Relaxed structures: CdHf on amorphous ZrO2

The learned potential PET-MAD made the oxide and the electrode by melting and quenching. DFT then relaxed the atoms toward forces of 0.1 eV/Å.

A periodic stack of oxide and electrode (Cd28Hf27O84Zr42), relaxed in r2SCAN:
181
Lattice="10.5 0 0 0 10.5 0 0 0 26.5702" pbc="T T T"
Zr 1.225 5.873 0.29
O 3.448 7.19 0.357
Zr 9.501 9.175 0.595
Zr 10.2 2.218 0.825
O 3.495 0.156 0.995
O 0.66 4.075 1.032
O 8.162 7.506 0.951
Zr 6.969 0.945 1.1
O 0.384 7.599 1.134
O 0.371 0.182 1.184
O 5.374 2.508 1.211
O 8.15 2.692 1.45
O 5.378 8.397 1.582
O 5.078 5.486 1.737
Zr 6.833 4.302 1.894
O 8.003 9.804 1.858
O 2.775 2.41 1.95
O 2.222 5.839 2.175
O 2.597 8.626 2.419
Zr 1.985 0.03 2.468
Zr 3.942 7.077 2.611
Zr 7.116 7.987 2.67
O 0.16 2.292 2.899
O 7.67 5.818 2.909
O 6.15 0.782 3.05
Zr 1.573 3.916 3.02
Zr 4.519 2.25 3.248
Zr 0.923 7.409 3.234
O 9.208 7.758 3.436
O 0.129 5.425 3.494
O 6.134 3.605 3.663
O 0.633 9.511 3.764
O 3.083 0.752 4.046
O 3.415 3.845 4.048
O 5.467 7.338 3.961
O 2.638 7.022 4.409
O 8.852 0.607 4.597
Zr 9.002 5.922 4.555
O 7.38 8.954 4.575
O 8.658 3.929 4.865
Zr 9.482 9.188 4.925
Zr 6.717 0.489 5.014
Zr 9.876 2.382 4.959
O 1.127 3.384 5.014
O 5.102 1.826 5.231
O 0.1 7.316 5.401
Zr 6.525 3.876 5.725
O 7.185 5.97 5.721
Zr 5.945 7.685 5.931
O 5.313 9.762 5.916
Zr 3.518 0.332 6.013
Zr 2.92 3.743 6.104
O 7.387 2.035 6.31
Zr 2.232 7.297 6.352
O 2.274 9.367 6.448
O 4.844 4.303 6.577
O 4.257 7.223 6.759
O 10.058 1.92 6.902
O 2.895 1.945 6.966
O 2.163 5.35 6.967
Cd 8.46 9.033 7.818
Hf 8.493 1.823 8.008
Cd 0.691 9.46 8.804
Cd 7.712 4.577 8.86
Cd 4.191 5.479 8.875
Cd 5.416 2.274 9.005
Cd 6.141 9.918 9.143
Cd 0.04 4.811 9.469
Cd 0.523 1.903 10.023
Cd 7.371 7.26 9.987
Cd 1.675 7.134 10.101
Cd 3.597 9.386 10.317
Cd 8.761 10.488 10.556
Cd 3.27 1.714 10.954
Hf 5.744 4.216 11.203
Hf 8.677 3.132 11.496
Cd 4.913 7.138 11.613
Hf 2.903 4.653 11.712
Hf 6.22 1.127 11.847
Cd 9.73 8.104 11.893
Hf 1.222 10.185 11.908
Cd 0.134 5.362 12.309
Hf 7.705 5.915 12.725
Hf 7.08 8.796 13.026
Hf 0.996 2.407 13.063
Hf 2.207 7.446 13.143
Hf 3.971 9.774 13.303
Hf 8.97 0.823 13.448
Hf 3.919 2.451 13.709
Hf 6.771 3.281 13.771
Hf 4.674 5.669 14.16
Hf 9.482 3.868 14.627
Hf 1.911 4.798 14.656
Hf 10.08 7.215 14.736
Hf 6.153 0.525 14.785
Hf 1.119 9.932 14.845
Cd 7.361 5.922 15.624
Hf 5.404 8.242 15.749
Cd 8.505 9.445 15.759
Cd 1.67 2.104 15.976
Hf 2.448 7.341 16.16
Cd 3.695 0.087 16.323
Cd 8.24 1.8 16.394
Cd 5.111 3.227 16.357
Cd 10.109 5.714 17.201
Cd 2.257 4.475 17.619
Hf 4.989 5.881 17.637
Cd 0.119 8.701 17.562
Cd 6.448 10.385 17.764
Cd 10.304 2.847 17.973
Hf 7.626 4.153 18.085
Hf 7.685 7.619 18.126
Hf 1.901 0.641 18.629
Cd 3.68 8.549 18.603
Hf 9.266 0.27 19.222
O 6.568 3.2 19.581
O 4.602 5.03 19.73
O 3.146 1.673 20.065
O 7.299 7.661 20.088
O 5.282 9.927 20.122
O 8.306 4.912 20.185
O 0.659 0.573 20.271
O 1.804 4.463 20.287
Zr 10.407 5.281 20.389
O 1.15 6.959 20.371
Zr 6.435 5.846 20.515
O 7.904 1.028 20.595
Zr 4.804 2.942 20.614
Zr 3.092 6.128 20.672
Zr 0.809 8.91 20.82
O 10.19 3.161 21.027
Zr 7.034 9.569 20.969
Zr 8.126 2.969 21.073
O 9.255 9.447 21.125
Zr 1.599 2.612 21.419
Zr 3.767 10.377 21.368
O 4.997 6.87 21.581
O 6.315 4.057 21.943
O 5.194 1.512 22.011
O 3.47 3.658 21.975
O 2.564 8.8 22.012
O 10.112 5.571 22.319
O 2.333 0.996 22.583
O 2.763 6.101 22.675
O 7.329 8.133 22.765
O 0.229 8.215 22.795
O 5.115 9.607 22.857
O 8.516 3.153 23.154
Zr 9.028 9.161 23.278
O 7.529 0.226 23.383
O 1.234 3.44 23.388
Zr 5.414 7.637 23.424
O 10.184 0.403 23.794
Zr 1.939 7.693 23.762
Zr 3.017 4.383 23.886
Zr 5.46 0.888 24.012
Zr 6.538 4.071 24.002
O 7.935 5.494 24.028
Zr 10.019 4.638 24.058
O 4.966 5.436 24.158
Zr 1.657 0.534 24.467
Zr 8.684 1.583 24.521
O 4.382 2.776 24.505
O 3.789 8.135 24.549
O 1.556 5.843 24.789
O 6.787 2.268 24.957
O 3.717 0.392 25.071
O 1.467 9.195 25.12
O 8.974 8.513 25.257
O 9.749 3.031 25.473
O 6.027 7.449 25.477
Zr 7.991 6.682 25.741
O 9.824 5.762 25.827
O 1.625 1.849 26.003
O 3.265 4.395 26.139
O 5.963 10.459 26.156
Zr 4.777 5.807 26.31
O 8.78 0.699 26.419
O 6.745 4.958 26.368
Zr 4.331 9.152 26.44
Zr 3.573 2.136 26.547

A periodic stack of oxide and electrode (Cd28Hf27O84Zr42), relaxed in r2SCAN:
181
Lattice="10.5 0 0 0 10.5 0 0 0 26.5224" pbc="T T T"
O 8.261 7.106 0.037
O 3.327 8.725 0.179
O 6.124 9.679 0.163
Zr 7.251 0.916 0.304
Zr 2.021 3.194 0.338
O 2.841 1.343 0.628
Zr 9.152 3.382 0.628
Zr 6.656 5.939 0.808
O 0.465 4.639 1.014
O 2.731 6.414 1.315
O 0.039 2.155 1.42
O 5.337 1.024 1.515
Zr 8.856 8.652 1.539
O 7.505 2.583 1.589
O 10.387 7.145 1.615
Zr 1.837 8.449 1.607
O 8.432 4.974 1.861
O 8.18 0.124 2.118
O 3.156 3.472 2.119
O 0.165 9.653 2.093
O 5.657 5.01 2.316
O 7.366 7.578 2.426
O 3.101 9.882 2.528
Zr 3.686 1.518 2.581
Zr 3.509 5.396 2.945
Zr 10.2 0.91 2.982
Zr 10.297 5.548 3.014
Zr 7.178 4.016 3.295
O 1.608 1.491 3.547
Zr 6.822 0.739 3.607
O 5.634 2.59 3.616
O 2.028 7.789 3.559
O 4.558 6.98 3.695
O 5.6 9.616 3.665
O 1.567 5.045 3.832
O 8.58 2.04 3.893
O 9.053 4.489 4.327
O 9.904 7.046 4.314
Zr 6.719 7.96 4.347
Zr 3.746 8.897 4.266
O 7.976 9.695 4.488
O 3.833 0.992 4.677
O 6.766 5.715 4.831
O 3.946 4.373 4.873
O 10.349 0.349 5.054
Zr 1.826 1.033 5.481
Zr 1.104 7.534 5.466
O 6.709 1.5 5.623
Zr 4.965 2.529 5.61
O 2.294 9.481 5.598
O 5.175 8.046 5.775
Zr 9.008 2.453 5.886
O 0.557 2.805 5.883
Zr 1.919 4.422 5.961
Zr 8.706 5.868 5.985
Zr 4.837 6.008 6.003
O 2.783 6.467 5.965
O 7.938 7.774 6.045
O 0.29 5.678 6.295
Zr 8.964 9.646 6.272
O 3.05 2.551 6.661
O 10.489 8.559 6.751
O 8.134 4.006 6.875
O 5.419 3.969 7.101
O 8.977 0.985 7.206
Cd 6.625 7.922 8.18
Hf 6.852 4.763 8.405
Hf 3.847 3.423 8.504
Cd 5.94 0.186 8.67
Cd 3.314 9.609 8.911
Cd 1.391 5.062 8.956
Cd 9.303 6.514 8.998
Cd 4.218 6.425 9.092
Cd 8.756 1.261 9.397
Cd 1.335 7.806 9.915
Cd 6.479 2.587 10.344
Cd 0.867 0.509 10.423
Cd 8.87 9.106 10.423
Cd 9.325 3.943 10.507
Cd 7.014 6.661 10.889
Hf 3.758 1.394 10.95
Cd 1.588 3.484 11.223
Hf 4.556 4.447 11.385
Cd 3.981 8.08 11.447
Cd 6.297 10.012 11.806
Hf 9.995 6.517 12.033
Hf 8.621 1.422 12.407
Cd 1.478 8.781 12.659
Hf 7.555 4.396 12.766
Hf 2.449 5.863 13.072
Cd 0.862 0.972 13.208
Hf 5.685 2.19 13.243
Hf 8.95 9.032 13.309
Cd 5.913 7.356 13.411
Hf 3.842 10.35 13.588
Hf 2.895 2.919 13.806
Hf 10.404 4.113 13.832
Hf 8.457 6.303 14.773
Hf 6.638 10.174 14.815
Hf 5.173 4.787 14.951
Hf 0.499 7.521 15.098
Hf 3.407 7.894 15.275
Cd 9.408 0.439 15.496
Hf 7.617 3.049 15.481
Hf 4.654 1.796 15.832
Hf 2.276 5.083 15.912
Hf 1.846 10.447 15.869
Cd 6.217 7.771 16.292
Cd 0.436 2.757 16.44
Hf 8.986 8.415 17.267
Cd 7.402 5.591 17.448
Cd 6.961 0.842 17.475
Hf 4.393 9.766 17.493
Hf 10.434 5.631 17.643
Hf 1.618 8.072 17.726
Cd 4.291 6.303 17.759
Cd 2.804 2.208 18.163
Cd 8.619 3.036 18.235
Hf 5.435 3.566 18.183
Cd 0.376 0.389 18.38
O 8.231 8.565 19.227
O 0.752 5.329 19.525
O 4.569 9.511 19.472
O 1.662 8.083 19.923
O 5.756 3.422 20.161
Zr 2.636 6.096 20.205
Zr 10.033 8.24 20.221
Zr 6.438 8.919 20.284
O 8.851 3.351 20.448
O 10.069 10.26 20.602
O 9.22 6.401 20.908
Zr 3.037 9.415 21.022
Zr 10.211 4.599 21.133
Zr 4.02 2.743 21.163
O 2.883 1.016 21.412
O 3.082 4.526 21.405
O 3.709 7.378 21.367
O 7.284 10.327 21.373
O 6.616 7.42 21.563
Zr 7.191 3.202 21.72
O 4.865 9.472 22.028
O 5.608 1.812 22.082
O 1.248 6.167 22.361
O 9.627 8.425 22.391
Zr 9.163 10.465 22.367
O 0.702 3.417 22.525
O 1.708 9.462 22.586
O 8.793 4.574 22.763
Zr 8.364 6.652 22.778
O 8.21 1.876 22.888
O 6.179 4.21 23.065
Zr 4.931 7.481 23.085
Zr 6.027 0.227 23.244
O 3.448 2.85 23.311
Zr 2.028 1.189 23.364
Zr 2.283 4.56 23.483
O 0.001 0.942 23.553
Zr 1.074 7.776 23.681
O 7.74 9.825 23.883
Zr 9.687 2.902 24.049
O 4.158 5.594 23.984
O 6.789 6.966 24.004
O 3.075 7.795 24.111
O 9.688 6.934 24.307
O 5.318 9.114 24.422
O 3.233 0.367 24.573
Zr 5.25 3.685 24.747
O 1.25 2.812 24.931
O 1.553 5.708 25.015
O 5.771 1.482 25.122
O 9.493 4.435 25.421
Zr 7.122 8.512 25.357
O 8.664 1.994 25.711
Zr 3.343 6.708 25.838
O 3.533 4.132 25.909
O 1.036 7.933 25.929
O 6.553 4.385 26.053
Zr 10.327 6.266 26.166
O 5.346 6.962 26.296
Zr 4.225 10.441 26.272
O 8.567 9.677 26.371

A periodic stack of oxide and electrode (Cd28Hf27O84Zr42), relaxed in r2SCAN:
181
Lattice="10.5 0 0 0 10.5 0 0 0 26.6267" pbc="T T T"
Zr 7.392 9.441 0.038
Zr 3.751 4.108 0.148
O 5.51 5.302 0.191
O 9.325 3.296 0.322
Zr 7.46 2.145 0.371
O 1.547 8.221 0.409
O 0.688 0.803 0.756
O 9.478 8.788 0.828
O 8.533 0.541 1.005
O 2.783 5.656 1.082
O 3.215 10.314 1.142
O 6.022 0.251 1.154
O 7.809 5.937 1.303
O 0.01 5.889 1.588
O 1.164 3.363 1.664
Zr 5.813 6.658 1.698
O 4.476 8.153 1.739
Zr 2.372 1.61 2.044
O 7.104 8.371 1.987
O 7.281 3.088 2.177
O 3.849 3.473 2.222
Zr 2.431 8.581 2.204
Zr 9.598 3.877 2.328
Zr 9.913 0.006 2.438
Zr 9.057 7.219 2.444
Zr 2.228 4.833 2.959
Zr 5.416 9.731 2.984
O 1.545 10.445 2.996
O 0.118 8.478 3.133
O 4.139 1.009 3.186
O 9.915 1.994 3.151
Zr 5.613 2.501 3.223
O 2.324 6.865 3.381
O 8.718 5.319 3.472
O 5.761 6.141 3.572
O 6.535 0.818 3.901
O 0.448 4.38 4.009
O 3.681 9.124 3.951
O 2.189 2.302 4.149
O 8.972 10.114 4.211
O 8.672 7.416 4.667
O 6.29 8.901 4.656
Zr 2.64 0.2 4.876
O 3.062 4.96 4.881
O 5.505 3.339 4.958
Zr 0.278 2.426 5.145
Zr 6.543 6.973 5.249
Zr 9.577 5.472 5.29
Zr 10.357 8.834 5.293
Zr 2.735 7.039 5.401
O 0.616 0.479 5.495
Zr 7.464 10.317 5.578
O 9.048 3.421 5.663
O 0.575 6.788 5.652
O 1.907 8.904 5.716
Zr 3.386 3.289 6.081
O 4.64 7.15 6.134
O 7.631 5.45 6.237
O 3.554 1.236 6.294
O 1.451 3.287 6.535
Zr 6.946 3.368 6.502
O 7.237 1.455 6.62
O 9.024 9.384 6.769
O 4.927 3.617 7.416
Hf 5.151 7.427 8.106
Hf 7.671 5.914 8.303
Cd 2.963 0.257 8.378
Cd 10.26 3.922 8.588
Hf 8.33 8.758 8.589
Cd 2.236 7.337 8.788
Cd 5.831 10.094 8.877
Cd 10.277 1.151 9.175
Hf 5.318 4.478 9.188
Cd 7.822 2.615 9.634
Cd 2.375 4.525 9.64
Cd 10.081 6.503 9.911
Cd 5.3 1.706 10.515
Cd 0.228 9.425 10.702
Hf 6.403 7.786 10.797
Hf 3.447 9.276 10.856
Hf 2.264 1.693 10.979
Cd 7.638 4.998 11.196
Cd 3.996 6.403 11.234
Hf 7.761 10.447 11.436
Cd 0.733 4.269 11.954
Hf 4.155 3.743 12.247
Cd 9.957 1.751 12.284
Hf 1.367 7.172 12.269
Hf 8.898 7.674 12.41
Hf 4.45 0.811 13.123
Hf 7.11 2.774 13.216
Hf 1.698 9.992 13.264
Hf 6.25 5.705 13.663
Hf 6.535 8.767 13.715
Hf 3.732 8.113 13.819
Hf 1.986 2.348 13.954
Cd 9.357 5.137 13.961
Cd 2.771 5.335 14.27
Hf 9.289 9.967 14.284
Hf 4.753 3.126 15.133
Hf 0.859 7.668 15.232
Cd 9.537 2.306 15.286
Hf 6.732 0.757 15.374
Hf 3.688 0.192 15.8
Hf 8.212 7.52 15.802
Hf 7.329 4.235 16.094
Hf 5.245 6.666 16.178
Cd 0.788 10.469 16.442
Cd 1.696 2.855 16.84
Cd 10.158 5.124 16.774
Cd 2.469 5.619 17.07
Cd 2.977 8.363 17.283
Cd 5.902 9.2 17.388
Cd 8.67 10.315 17.593
Cd 5.802 1.632 17.911
Cd 5.014 4.486 18.002
Hf 10.463 7.86 18.218
Cd 8.89 2.722 18.317
Cd 7.421 6.642 18.452
O 1.141 6.536 19.477
O 4.604 1.239 20.027
O 3.964 4.378 20.031
O 1.892 10.086 20.023
O 10.252 2.066 20.123
O 9.943 8.471 20.188
O 3.893 7.766 20.281
Zr 3.865 9.805 20.25
O 6.829 3.461 20.402
Zr 2.995 6.111 20.546
Zr 0.011 10.499 20.45
Zr 4.905 2.942 20.989
O 9.514 4.688 21.074
Zr 0.011 6.508 21.134
Zr 7.69 8.496 21.192
O 5.857 9.432 21.234
O 6.635 6.376 21.403
Zr 0.14 3.043 21.803
Zr 7.631 4.509 21.779
O 1.397 4.812 21.861
O 1.614 7.459 22.016
O 8.822 10.163 21.95
O 0.762 0.968 22.185
O 9.062 7.25 22.332
O 3.444 10.09 22.339
O 3.436 2.684 22.448
O 3.861 5.692 22.435
O 8.883 2.777 22.797
O 5.92 3.89 22.764
O 6.515 1.15 22.946
Zr 5.63 6.529 23.091
O 6.943 8.377 23.236
Zr 2.408 1.143 23.349
Zr 5.385 9.856 23.296
Zr 8.549 0.874 23.603
Zr 2.554 4.567 23.671
O 4.351 8.039 23.656
Zr 2.309 8.187 23.7
O 1.275 2.881 23.868
O 7.347 5.801 23.957
Zr 5.748 2.603 24.335
Zr 8.757 7.551 24.31
O 4.322 1.012 24.385
O 4.181 4 24.748
O 2.37 6.421 24.661
O 0.342 7.997 24.727
O 1.986 10.04 24.701
O 8.806 9.532 24.946
O 10.189 1.142 24.996
O 7.265 0.995 25.297
O 7.26 3.514 25.359
O 9.574 5.932 25.484
O 5.585 9.537 25.495
O 1.658 4.401 25.782
O 7.363 7.501 25.893
Zr 0.209 9.751 25.927
Zr 7.65 5.363 26.026
Zr 0.663 2.59 26.138
Zr 4.465 0.47 26.409
Zr 0.973 6.346 26.354
O 2.762 2.144 26.573
O 5.321 2.404 26.574

A periodic stack of oxide and electrode (Cd28Hf27O84Zr42), relaxed in r2SCAN:
181
Lattice="10.5 0 0 0 10.5 0 0 0 26.3907" pbc="T T T"
O 6.453 4.143 0.057
Zr 3.945 9.842 0.088
O 8.481 0.332 0.234
Zr 8.078 5.585 0.174
Zr 7.611 9.011 0.157
Zr 7.221 2.174 0.341
O 9.007 3.441 0.252
Zr 4.589 6.251 0.438
O 2.597 6.399 0.637
O 0.277 1.636 1.024
O 8.691 7.593 1.229
O 0.94 4.115 1.288
O 4.272 8.25 1.308
O 3.005 0.506 1.365
O 0.403 9.406 1.393
O 5.676 1.736 1.642
O 3.854 4.442 1.658
O 0.622 6.859 1.981
O 6.538 9.373 2.011
O 8.438 4.97 2.135
O 5.874 6.388 2.116
O 8.076 2.085 2.292
Zr 9.738 3.277 2.29
Zr 2.071 5.44 2.436
Zr 1.339 0.517 2.49
Zr 4.35 2.753 2.74
Zr 9.883 8.159 2.987
Zr 7.089 0.487 3.174
Zr 5.151 8.183 3.176
O 8.899 9.968 3.39
O 2.624 1.893 3.534
Zr 7.094 5.515 3.518
O 0.063 1.812 3.624
O 3.322 6.873 3.597
O 5.683 3.986 3.791
O 0.269 4.465 3.756
O 8.407 7.064 4.133
O 0.89 9.683 4.074
O 5.452 1.431 4.224
O 2.914 4.344 4.201
O 3.834 9.329 4.32
O 6.394 9.383 4.593
O 0.461 7.169 4.669
Zr 1.381 3.019 4.812
O 5.835 6.788 4.781
O 8.108 4.344 4.931
O 7.999 1.391 4.975
Zr 2.247 8.212 5.058
Zr 9.724 0.362 5.161
Zr 4.168 5.555 5.272
Zr 6.538 2.851 5.433
Zr 9.739 5.653 5.442
Zr 4.998 10.352 5.888
Zr 7.404 8.021 6.002
O 0.28 1.823 6.176
O 8.889 9.316 6.158
O 5.386 4.325 6.333
O 3.074 6.813 6.254
O 0.556 4.453 6.396
O 5.715 1.505 6.754
O 8.538 6.545 6.772
O 5.9 8.905 7.201
Cd 3.433 2.22 7.556
Cd 2.446 10.067 7.597
Hf 0.661 3.014 7.819
Cd 10.236 9.214 8.175
Cd 5.603 4.101 8.518
Cd 8.509 2.409 9.242
Hf 5.151 8.807 9.211
Cd 5.933 1.279 9.281
Cd 8.188 5.389 9.362
Cd 1.689 5.724 9.354
Cd 2.103 8.413 9.835
Hf 0.458 0.849 10.148
Cd 8.282 9.858 10.204
Hf 2.947 3.203 10.297
Cd 4.574 5.959 10.266
Hf 3.506 0.473 10.632
Cd 9.975 7.346 10.711
Hf 0.081 3.78 10.776
Hf 6.316 3.547 11.294
Hf 6.827 7.441 11.621
Hf 6.016 10.32 11.976
Hf 3.916 7.979 12.151
Hf 8.799 1.825 12.36
Hf 8.627 5.126 12.381
Cd 1.117 9.531 12.438
Hf 2.381 4.952 12.56
Cd 1.478 1.959 12.673
Hf 4.353 2.419 13.305
Hf 8.736 9.113 13.279
Hf 5.121 5.427 13.378
Hf 0.457 6.809 13.568
Cd 3.601 10.144 14.078
Hf 7.265 3.573 14.362
Hf 10.367 3.877 14.364
Hf 5.899 8.247 14.421
Cd 6.65 0.652 14.704
Hf 8.403 6.55 14.92
Cd 9.428 1.139 15.194
Hf 3.126 7.173 15.151
Hf 2.758 4.116 15.42
Hf 0.341 8.914 15.443
Cd 1.731 1.382 15.457
Cd 5.32 2.804 16.304
Cd 5.684 5.758 16.278
Cd 0.506 5.995 16.496
Cd 8.043 9.201 16.623
Cd 2.783 9.647 16.847
Cd 5.522 0 17.324
Cd 8.394 4.701 17.277
Hf 7.893 1.902 17.718
Hf 0.365 3.162 17.67
Cd 3.185 1.985 17.808
Cd 10.287 0.218 17.885
Cd 3.058 5.397 17.942
Hf 4.585 7.829 18.245
O 5.876 7.101 19.511
O 7.407 2.107 19.736
O 0.938 3.122 19.674
O 0.954 9.878 19.839
O 3.422 1.316 20.091
O 3.58 8.332 20.069
O 8.147 5.899 20.189
O 0.757 6.684 20.201
Zr 8.076 0.222 20.42
Zr 7.481 4.043 20.504
O 5.393 4.352 20.506
O 6.374 9.586 20.454
Zr 1.196 1.242 20.586
Zr 0.66 4.833 20.781
Zr 4.32 6.249 20.766
Zr 7.405 7.521 20.883
Zr 1.512 8.37 20.912
Zr 4.448 10.144 21.036
O 2.819 4.805 21.134
O 8.905 8.975 21.107
Zr 3.995 2.986 21.183
O 9.813 1.243 21.396
O 9.334 4.109 21.685
O 2.619 9.941 21.982
O 5.934 6.706 22.127
O 2.149 2.322 22.194
O 4.841 1.347 22.275
O 3.143 7.171 22.383
O 7.573 0.476 22.502
O 7.052 3.375 22.476
O 0.83 5.371 22.766
O 0.65 8.649 22.82
O 8.501 7.169 22.865
O 5.087 9.218 22.888
Zr 8.803 2.173 23.015
O 4.171 3.825 23.089
Zr 9.195 9.201 23.241
Zr 9.412 5.466 23.539
Zr 2.716 5.438 23.552
Zr 2.696 8.778 23.773
Zr 5.913 0.433 23.951
Zr 5.887 7.524 24.02
O 9.701 0.505 24.089
Zr 3.027 2.097 24.064
O 9.886 3.447 24.162
Zr 5.984 3.88 24.251
O 7.266 9.099 24.355
O 3.639 0.125 24.497
O 7.618 5.201 24.474
O 7.348 2.047 24.64
O 1.871 6.936 24.645
O 4.766 5.649 24.738
O 4.916 2.245 24.936
O 2.234 3.924 24.894
O 1.367 1.531 25.139
O 4.259 8.101 25.106
O 9.697 8.692 25.355
O 9.956 5.88 25.582
O 1.812 9.266 25.668
Zr 0.028 0.071 25.949
Zr 0.536 3.27 25.854
O 6.617 7.117 26.018
O 5.856 10.378 25.988
Zr 0.79 7.458 26.35

A periodic stack of oxide and electrode (Cd28Hf27O84Zr42), relaxed in r2SCAN:
181
Lattice="10.5 0 0 0 10.5 0 0 0 25.907" pbc="T T T"
Zr 1.563 2.241 0.167
Zr 7.197 2.668 0.424
Zr 1.925 7.781 0.354
Zr 9.499 10.352 0.422
O 5.26 1.578 0.496
Zr 9.581 5.083 0.539
O 3.149 3.757 0.83
O 0.663 9.279 0.848
O 7.914 0.919 1.115
O 0.74 6.276 1.098
O 3.446 6.366 1.093
O 6.024 6.534 1.197
O 5.945 9.066 1.278
O 0.566 3.751 1.362
O 2.715 1.26 1.51
O 5.726 3.909 1.541
O 0.161 1.207 1.6
O 2.997 8.881 1.725
O 8.656 9.053 1.777
O 8.38 3.745 1.895
O 8.7 6.213 2.051
Zr 2.148 5.008 2.237
Zr 4.377 2.329 2.266
Zr 4.603 7.758 2.317
Zr 1.598 10.247 2.637
Zr 7.069 10.161 2.645
Zr 6.944 5.274 2.7
O 6.128 1.465 3.121
Zr 10.012 2.665 3.054
Zr 9.182 7.713 3.375
O 0.385 8.777 3.446
O 3.579 3.968 3.479
O 2.692 6.595 3.56
O 8.676 1.203 3.668
O 5.312 6.423 3.709
O 1.069 3.941 3.83
O 5.266 9.184 3.79
O 3.687 1.333 3.96
O 0.918 1.268 4.145
O 6.564 3.972 4.248
O 7.778 8.977 4.197
O 7.739 6.418 4.379
O 2.506 9.525 4.36
O 9.08 3.673 4.736
O 10.417 6.564 4.663
Zr 7.28 2.123 4.806
Zr 2.579 2.665 4.971
Zr 1.577 7.799 5.035
Zr 3.943 5.653 5.184
Zr 6.235 7.849 5.251
Zr 4.145 10.167 5.374
Zr 0.275 4.755 5.699
O 3.882 7.767 5.784
Zr 7.692 4.992 5.877
O 5.86 0.957 5.991
O 2.04 5.808 5.974
Zr 0.032 0.814 6.06
O 3.973 3.781 6.063
O 0.25 9.24 6.223
O 0.959 2.803 6.25
O 5.837 5.965 6.299
O 8.652 1.346 6.364
O 3.322 1.31 6.625
O 6.937 3.208 6.701
Hf 5.071 2.51 7.249
Cd 8.553 8.057 7.457
Hf 6.226 9.989 7.619
Hf 3.72 8.069 7.864
Hf 8.274 2.295 8.165
Hf 0.738 8.998 8.181
Cd 9.266 5.235 8.287
Hf 6.286 6.653 8.265
Hf 3.18 0.386 8.505
Cd 1.312 3.689 8.737
Cd 0.294 1.137 9.07
Cd 3.847 5.306 9.065
Cd 1.329 6.525 9.649
Hf 6.088 1.194 9.993
Cd 6.8 4.17 10.007
Hf 8.518 10.136 10.015
Cd 3.708 2.799 10.138
Cd 5.689 8.782 10.34
Hf 9.045 7.294 10.398
Cd 10.056 4.499 10.946
Hf 0.674 9.355 11.308
Hf 1.264 1.932 11.604
Cd 5.56 5.988 11.576
Cd 3.171 7.611 11.585
Hf 8.563 2.207 11.764
Hf 3.716 0.122 12.037
Cd 2.83 4.51 12.411
Hf 6.864 0.13 12.698
Hf 5.352 2.671 12.699
Hf 0.498 6.556 12.694
Cd 8.703 8.408 13.006
Hf 8.077 5.385 13.424
Cd 5.327 8.148 13.415
Hf 10.21 0.522 13.773
Hf 10.443 3.574 13.931
Hf 2.578 1.931 14.258
Cd 2.052 9.131 14.25
Hf 5.163 5.123 14.492
Hf 7.65 2.48 14.627
Hf 4.958 0.278 14.897
Cd 2.017 5.536 15.19
Hf 9.986 7.315 15.366
Cd 7.948 10.003 15.534
Hf 7.05 7.192 15.618
Cd 4.265 8.053 16.11
Cd 4.879 2.741 16.325
Cd 10.274 1.921 16.448
Cd 8.805 4.692 16.356
Hf 2.519 0.204 16.962
Cd 2.234 3.223 17.255
Cd 5.223 5.409 17.33
Cd 1.699 7.644 17.252
Cd 10.152 9.746 17.391
Cd 5.983 0.138 17.581
Cd 8.731 7.178 18.082
O 2.795 10.443 18.967
O 2.83 7.428 19.31
O 1.87 4.606 19.465
O 6.996 1.025 19.604
O 4.826 5.021 19.66
O 8.369 4.092 19.812
O 10.328 2.36 19.911
Zr 10.435 4.59 19.927
O 10.171 6.59 19.903
Zr 1.602 1.318 20.032
O 7.114 6.965 20.041
O 5.095 9.655 20.138
Zr 6.659 5.055 20.399
Zr 3.155 5.788 20.41
Zr 8.363 2.122 20.468
Zr 3.15 9.003 20.468
O 3.393 2.009 20.778
Zr 5.339 1.105 20.9
O 1.213 9.876 20.897
Zr 10.356 8.213 21.128
O 8.523 9.094 21.134
O 6.464 2.937 21.203
Zr 6.428 8.406 21.221
O 4.518 7.522 21.619
O 0.182 4.281 21.887
O 1.871 7.319 21.86
O 2.804 4.797 22.179
O 6.445 10.398 22.201
O 8.937 1.428 22.34
O 1.3 1.713 22.286
O 6.466 5.416 22.337
O 3.348 9.794 22.443
O 9.836 6.813 22.537
O 4.823 1.875 22.825
Zr 2.954 2.87 22.874
O 8.321 3.944 22.988
Zr 8.326 10.041 23.015
Zr 1.129 5.741 23.136
O 7.223 7.94 23.137
O 10.291 9.375 23.056
Zr 6.267 3.464 23.3
Zr 1.496 10.401 23.311
Zr 8.249 6.028 23.485
Zr 9.982 2.926 23.572
Zr 3.763 7.932 23.559
O 4.39 3.938 24.156
O 1.44 3.518 24.254
O 6.826 1.779 24.404
O 10.087 5.238 24.446
O 2.935 1.343 24.523
O 2.413 6.548 24.506
Zr 4.958 0.759 24.606
O 2.305 9.017 24.632
O 5.12 9.284 24.553
O 5.117 6.796 24.689
O 0.25 1.012 24.783
O 8.096 9.61 24.978
O 6.706 4.414 25.12
O 8.194 6.669 25.373
O 9.146 3.085 25.453
Zr 6.638 8.014 25.507
Zr 4.752 5.056 25.841
